Relaxed structures: P42/mnm GeO2(100) on P-1 Mg2V2O7(001)

4 cells of GeO2(100) on 2 of Mg2V2O7(001), with [01-1] along [010]; the film is strained by +3.7% and −0.4% in the plane and −1.5% along its normal. The learned potential PET-MAD placed the film on the substrate, for up to three pairs of terminations. DFT then relaxed up to 6 Å on each side of the interface, with the rest of the substrate held and the rest of the film rigid, and the same atoms of each slab alone.

The strained slab of P42/mnm GeO2(100) alone (32 Ge and 64 O atoms), relaxed in r2SCAN+rVV10:
96
Lattice="-0.7843 5.3092 0 -9.846 0 0 0 0 30.24" pbc="T T F"
O -2.929 0.471 6.569
O -5.588 1.799 6.569
O -8.244 3.126 6.569
O -1.056 4.454 6.569
Ge -1.391 0.262 7.526
Ge -4.049 1.589 7.524
Ge -6.706 2.916 7.525
Ge -9.363 4.244 7.525
O -9.524 0.625 8.309
O -2.336 1.953 8.309
O -4.993 3.281 8.308
O -7.651 4.607 8.31
O -4.624 0.531 8.888
O -7.281 1.858 8.889
O -9.939 3.185 8.888
O -2.75 4.514 8.889
Ge -6.354 0.386 9.709
Ge -9.012 1.713 9.709
Ge -1.823 3.041 9.709
Ge -4.481 4.369 9.708
O -8.05 0.285 10.551
O -0.862 1.613 10.552
O -3.519 2.941 10.551
O -6.177 4.268 10.551
O -3.123 0.284 11.023
O -5.78 1.611 11.022
O -8.438 2.938 11.023
O -1.249 4.267 11.022
Ge -1.434 0.387 11.872
Ge -4.091 1.714 11.872
Ge -6.749 3.042 11.872
Ge -9.406 4.369 11.872
O -9.59 0.492 12.725
O -2.402 1.819 12.725
O -5.059 3.146 12.725
O -7.717 4.474 12.725
O -4.667 0.492 13.186
O -7.325 1.819 13.186
O -9.982 3.146 13.186
O -2.794 4.474 13.186
Ge -6.357 0.387 14.038
Ge -9.014 1.714 14.038
Ge -1.826 3.041 14.038
Ge -4.483 4.369 14.038
O -8.047 0.283 14.891
O -0.859 1.61 14.891
O -3.516 2.937 14.891
O -6.174 4.265 14.891
O -3.125 0.282 15.352
O -5.782 1.61 15.352
O -8.44 2.937 15.352
O -1.251 4.264 15.352
Ge -1.434 0.387 16.204
Ge -4.091 1.714 16.204
Ge -6.749 3.042 16.204
Ge -9.406 4.369 16.204
O -9.59 0.492 17.058
O -2.402 1.819 17.058
O -5.059 3.146 17.058
O -7.717 4.474 17.058
O -4.667 0.492 17.518
O -7.325 1.819 17.518
O -9.982 3.146 17.518
O -2.794 4.474 17.518
Ge -6.357 0.387 18.371
Ge -9.014 1.714 18.371
Ge -1.826 3.041 18.371
Ge -4.483 4.369 18.371
O -8.045 0.284 19.221
O -0.857 1.612 19.221
O -3.514 2.939 19.221
O -6.172 4.266 19.221
O -3.126 0.286 19.69
O -5.784 1.613 19.69
O -8.441 2.941 19.69
O -1.253 4.268 19.69
Ge -1.43 0.387 20.534
Ge -4.088 1.714 20.534
Ge -6.745 3.041 20.534
Ge -9.403 4.369 20.534
O -9.547 0.532 21.354
O -2.358 1.859 21.354
O -5.016 3.187 21.354
O -7.674 4.514 21.354
O -4.6 0.626 21.932
O -7.258 1.954 21.932
O -9.915 3.281 21.932
O -2.727 4.608 21.932
Ge -6.317 0.265 22.716
Ge -8.974 1.592 22.716
Ge -1.786 2.919 22.716
Ge -4.444 4.247 22.716
O -7.856 0.474 23.671
O -0.667 1.801 23.671
O -3.325 3.128 23.671
O -5.982 4.456 23.671
